Relaxed crystal structures

AlRhO2(OH)2 (Pm), relaxed in r2SCAN+rVV10:
{"group": "Pm", "cell": {"a": 4.256, "b": 2.95, "c": 4.844, "beta": 90.09}, "sites": [["Al", "1a", 0.015, 0, 0.002], ["Rh", "1b", 0.4866, 0.5, 0.5034], ["O", "1a", 0.2168, 0, 0.3466], ["O", "1a", 0.7684, 0, 0.6634], ["O", "1b", 0.2413, 0.5, 0.8654], ["O", "1b", 0.7438, 0.5, 0.1373], ["H", "1a", 0.9607, 0, 0.5234], ["H", "1b", 0.5423, 0.5, 0.0173]]}

RhO2H (P213), relaxed in r2SCAN+rVV10:
{"group": "P2_13", "cell": {"a": 4.983}, "sites": [["Rh", "4a", 0.0014, 0.0014, 0.0014], ["O", "4a", 0.3626, 0.3626, 0.3626], ["O", "4a", 0.6372, 0.6372, 0.6372], ["H", "4a", 0.4928, 0.4928, 0.4928]]}

RhO2H (P212121), no spin, relaxed in r2SCAN+rVV10:
{"group": "P2_12_12_1", "cell": {"a": 4.922, "b": 4.271, "c": 6.18}, "sites": [["Rh", "4a", 0.2483, 0.9984, 0.125], ["O", "4a", 0.6124, 0.2313, 0.125], ["O", "4a", 0.8876, 0.7679, 0.125], ["H", "4a", 0.7427, 0.0148, 0.1248]]}

CoO(OH) (Pna21), no spin, relaxed in r2SCAN+rVV10:
{"group": "Pna2_1", "cell": {"a": 4.857, "b": 5.413, "c": 4.105}, "sites": [["Co", "4a", 0.2467, 0.8837, 0.002], ["O", "4a", 0.4279, 0.1411, 0.2423], ["O", "4a", 0.5736, 0.3585, 0.7586], ["H", "4a", 0.4948, 0.2421, 0.0215]]}

CoO(OH) (C2/m), no spin, relaxed in r2SCAN+rVV10:
{"group": "C2/m", "cell": {"a": 8.782, "b": 2.839, "c": 4.917, "beta": 100.79}, "sites": [["Co", "2a", 0, 0, 0], ["Co", "2d", 0, 0.5, 0.5], ["O", "4i", 0.1108, 0, 0.7033], ["O", "4i", 0.3895, 0, 0.796], ["H", "4i", 0.2424, 0, 0.7466]]}
